Relaxed surfaces of Ca2ScO3 (Immm)

Miller indices refer to the conventional cell with roughly a = 3.3 Å, b = 4.7 Å, c = 10.0 Å. A slab's termination, or an adsorbate's site, needn't be the most stable one. Unless it was free, the lattice is the bulk crystal's, which may come from another functional.

A (010) slab with Ca6O4 beyond the crystal's formula (22 Ca, 28 O and 8 Sc atoms), relaxed in r2SCAN:
58
Lattice="6.5425 0 0 0 9.9306 0 0 0 26.6832" pbc="T T F"
Ca 3.275 4.952 6.411
Ca 6.539 3.353 6.925
Ca 6.539 6.571 6.923
O 1.472 4.963 7.651
O 5.07 4.963 7.662
Ca 1.64 1.639 9.64
Ca 4.902 1.639 9.638
Sc 1.644 4.965 9.601
Sc 4.898 4.965 9.617
Ca 1.639 8.291 9.639
Ca 4.903 8.29 9.637
O 0.004 3.478 9.849
O 3.269 3.507 9.894
O 0.004 6.45 9.85
O 3.269 6.423 9.892
O 6.54 0 10.124
O 3.273 9.93 10.059
Sc 3.273 -0.001 12.126
Sc 6.541 0 12.138
O 1.637 1.527 12.141
O 4.905 1.529 12.148
Ca 0.001 3.306 12.145
Ca 0.001 6.624 12.145
O 1.637 8.403 12.142
O 4.905 8.401 12.147
Ca 3.271 3.308 12.158
Ca 3.271 6.623 12.157
O 4.912 4.965 12.309
O 1.631 4.965 12.353
O 3.276 0 14.33
O 6.537 0 14.374
Ca 1.636 1.658 14.525
Ca 4.906 1.659 14.538
O 0.002 3.436 14.536
O 3.269 3.438 14.542
Sc 4.908 4.966 14.546
O 0.001 6.495 14.536
O 3.27 6.493 14.542
Ca 1.636 8.273 14.526
Ca 4.906 8.272 14.538
Sc 1.634 4.966 14.557
O 1.634 4.966 16.624
O 4.909 4.965 16.559
O 1.638 1.458 16.79
O 4.903 1.487 16.834
O 4.903 8.446 16.833
O 1.638 8.473 16.791
Ca 0.005 3.326 17.045
Ca 3.267 3.327 17.043
Ca 0.004 6.605 17.046
Ca 3.268 6.605 17.045
Sc 0.009 0.001 17.066
Sc 3.262 0 17.082
O 3.435 0.002 19.032
O 6.379 0.002 19.021
Ca 4.91 1.612 19.759
Ca 4.91 8.325 19.761
Ca 1.632 0.013 20.272

A (010) slab (10 Ca, 15 O and 5 Sc atoms), relaxed in r2SCAN:
30
Lattice="3.2712 0 0 0 9.9306 0 0 0 24.3506" pbc="T T F"
Ca 0 3.29 7.332
Ca 0 6.641 7.332
O 1.636 1.477 7.556
O 1.636 8.454 7.556
Sc 0 0 7.685
O 1.636 4.965 7.726
O 0 0 9.817
O 0 3.465 9.805
Sc 1.636 4.965 9.786
O 0 6.466 9.805
Ca 1.636 1.704 9.856
Ca 1.636 8.227 9.856
Sc 0 0 12.175
O 1.636 1.529 12.175
Ca 0 3.304 12.175
O 1.636 4.965 12.175
Ca 0 6.627 12.175
O 1.636 8.401 12.175
O 0 0 14.534
Ca 1.636 1.704 14.495
O 0 3.465 14.545
O 0 6.466 14.545
Ca 1.636 8.227 14.495
Sc 1.636 4.965 14.565
O 1.636 4.965 16.625
Sc 0 0 16.665
O 1.636 1.477 16.794
O 1.636 8.454 16.794
Ca 0 3.29 17.019
Ca 0 6.641 17.019

A (010) slab with Ca4O2 beyond the crystal's formula (20 Ca, 26 O and 8 Sc atoms), relaxed in r2SCAN:
54
Lattice="3.2712 0 0 0 19.8613 0 0 0 24.3506" pbc="T T F"
Ca 0 6.33 7.12
Ca 0 13.531 7.12
Ca 0 3.142 7.395
Ca 0 16.72 7.395
O 1.636 1.438 7.661
O 1.636 4.785 7.713
O 1.636 15.076 7.713
O 1.636 18.424 7.661
Sc 0 0 7.77
Ca 1.636 8.309 9.617
Ca 1.636 11.553 9.617
Sc 1.636 4.949 9.785
O 0 6.417 9.776
O 0 13.444 9.776
Sc 1.636 14.913 9.785
O 0 0 9.941
Ca 1.636 1.703 9.948
O 0 3.44 9.87
O 0 16.421 9.87
Ca 1.636 18.159 9.948
O 0 9.931 10.021
Ca 0 6.627 12.097
O 1.636 8.412 12.066
Sc 0 9.931 12.065
O 1.636 11.449 12.066
Ca 0 13.234 12.097
O 1.636 4.965 12.175
O 1.636 14.896 12.175
Sc 0 0 12.285
O 1.636 1.518 12.284
Ca 0 3.304 12.254
Ca 0 16.558 12.254
O 1.636 18.343 12.284
O 0 0 14.33
Ca 1.636 8.228 14.403
O 0 9.931 14.409
Ca 1.636 11.633 14.403
O 0 6.491 14.481
O 0 13.37 14.481
O 0 3.514 14.574
Sc 1.636 4.982 14.566
Sc 1.636 14.879 14.566
O 0 16.347 14.574
Ca 1.636 1.622 14.733
Ca 1.636 18.239 14.733
O 1.636 5.145 16.638
Sc 0 9.931 16.581
O 1.636 14.716 16.638
O 1.636 8.493 16.69
O 1.636 11.368 16.69
Ca 0 6.789 16.955
Ca 0 13.072 16.955
Ca 0 3.601 17.231
Ca 0 16.261 17.231

A (010) slab with ScO3 beyond the crystal's formula (18 Ca, 30 O and 10 Sc atoms), relaxed in r2SCAN:
58
Lattice="6.5425 0 0 0 9.9306 0 0 0 24.3506" pbc="T T F"
Sc 3.271 0.014 7.202
Sc 0 9.842 7.212
Ca 0 3.278 7.295
Ca 3.271 6.494 7.256
Ca 0 6.679 7.327
O 1.532 1.238 7.493
O 5.011 1.238 7.493
O 1.669 8.4 7.526
O 4.873 8.4 7.526
O 1.522 5.062 7.702
O 5.02 5.062 7.702
Ca 1.668 1.66 9.731
Ca 4.875 1.66 9.731
O 0 3.425 9.743
Sc 1.663 4.942 9.68
Sc 4.88 4.942 9.68
O 0 6.486 9.818
O 3.271 6.453 9.795
Ca 1.645 8.278 9.802
Ca 4.897 8.278 9.802
O 3.271 3.489 9.932
O 0 9.923 10.067
O 3.271 9.928 10.053
Sc 0 0.006 12.165
O 1.627 1.532 12.163
O 4.916 1.532 12.163
Ca 0 3.319 12.154
Ca 3.271 3.317 12.199
O 1.636 4.965 12.175
O 4.907 4.965 12.175
Ca 0 6.614 12.151
Ca 3.271 6.612 12.197
O 1.644 8.398 12.188
O 4.898 8.398 12.188
Sc 3.271 9.925 12.185
O 0 0.002 14.297
O 3.271 0.008 14.284
O 0 6.442 14.419
Ca 1.626 1.653 14.549
Ca 4.916 1.653 14.549
O 3.271 3.445 14.533
O 0 3.477 14.555
O 3.271 6.506 14.607
Ca 1.603 8.271 14.62
Ca 4.939 8.271 14.62
Sc 1.608 4.989 14.671
Sc 4.934 4.989 14.671
O 1.749 4.869 16.649
O 4.793 4.869 16.649
O 1.602 1.531 16.825
O 4.941 1.531 16.825
O 1.74 8.692 16.858
O 4.803 8.692 16.858
Ca 3.271 3.251 17.024
Sc 3.271 0.088 17.138
Ca 0 3.437 17.094
Ca 3.271 6.653 17.055
Sc 0 9.916 17.149

A (010) slab with Ca2O2 beyond the crystal's formula (18 Ca, 26 O and 8 Sc atoms), relaxed in r2SCAN:
52
Lattice="3.2712 0 0 0 19.8613 0 0 0 24.3506" pbc="T T F"
Ca 0 13.525 7.191
Sc 0 0.033 7.286
Ca 0 3.281 7.267
Ca 0 16.723 7.416
O 1.636 1.396 7.59
O 1.636 18.467 7.609
O 1.636 15.1 7.71
O 1.636 4.596 7.758
Sc 1.636 4.957 9.619
Ca 1.636 8.2 9.627
Ca 1.636 11.521 9.589
O 0 6.445 9.826
O 0 13.458 9.76
Sc 1.636 14.944 9.802
Ca 1.636 1.674 9.887
O 0 3.431 9.881
O 0 9.83 9.932
O 0 16.492 9.867
Ca 1.636 18.272 9.939
O 0 0.048 10.222
O 1.636 8.375 12.025
Sc 0 9.893 12.011
O 1.636 11.428 12.008
Ca 0 6.577 12.125
Ca 0 13.221 12.085
Ca 0 3.354 12.226
O 1.636 4.965 12.175
O 1.636 14.896 12.175
Sc 0 0.038 12.34
O 1.636 1.555 12.326
Ca 0 16.571 12.266
O 1.636 18.364 12.343
O 0 9.882 14.128
O 0 0.101 14.419
Ca 1.636 11.52 14.412
O 0 3.485 14.525
O 0 6.5 14.47
Ca 1.636 8.257 14.464
O 0 13.3 14.484
Sc 1.636 14.848 14.548
O 0 16.334 14.591
Ca 1.636 1.731 14.723
Sc 1.636 4.974 14.731
Ca 1.636 18.27 14.761
O 1.636 5.334 16.593
O 1.636 14.692 16.64
O 1.636 11.324 16.742
O 1.636 8.535 16.761
Ca 0 13.069 16.935
Ca 0 6.649 17.084
Sc 0 9.898 17.064
Ca 0 16.267 17.16

A (010) slab with Ca2ScO beyond the crystal's formula (20 Ca, 28 O and 10 Sc atoms), relaxed in r2SCAN:
58
Lattice="3.2712 0 0 0 19.8613 0 0 0 24.3506" pbc="T T F"
Ca 0 13.417 7.23
Ca 0 3.251 7.346
Ca 0 6.545 7.327
Ca 0 16.675 7.363
O 1.636 8.358 7.5
O 1.636 1.48 7.599
Sc 0 9.768 7.617
O 1.636 18.423 7.617
Sc 0 0.019 7.729
O 1.636 4.902 7.734
O 1.636 14.999 7.717
O 0 3.448 9.836
Sc 1.636 4.946 9.798
O 0 6.431 9.789
Ca 1.636 8.211 9.824
O 0 9.886 9.819
Ca 1.636 11.629 9.756
O 0 13.458 9.785
Sc 1.636 14.93 9.796
O 0 16.436 9.844
O 0 0.013 9.855
Ca 1.636 1.704 9.901
Ca 1.636 18.183 9.92
Ca 0 6.624 12.147
O 1.636 8.395 12.137
Sc 0 9.919 12.072
O 1.636 11.448 12.101
Ca 0 13.23 12.126
O 1.636 1.536 12.213
Ca 0 3.307 12.203
O 1.636 4.965 12.175
O 1.636 14.896 12.175
Ca 0 16.562 12.225
O 1.636 18.344 12.25
Sc 0 0.012 12.278
Ca 1.636 8.227 14.45
Ca 1.636 11.609 14.431
O 0 0.044 14.531
Ca 1.636 1.72 14.527
O 0 6.483 14.515
O 0 9.917 14.496
O 0 13.356 14.507
O 0 3.499 14.561
Sc 1.636 4.985 14.553
Sc 1.636 14.861 14.555
O 0 16.334 14.565
Ca 1.636 18.163 14.594
O 1.636 5.028 16.617
Sc 0 9.911 16.621
O 1.636 14.793 16.633
Sc 0 0.163 16.734
O 1.636 11.369 16.734
O 1.636 8.45 16.751
O 1.636 1.572 16.851
Ca 0 3.386 17.024
Ca 0 6.68 17.005
Ca 0 13.117 16.988
Ca 0 16.375 17.121
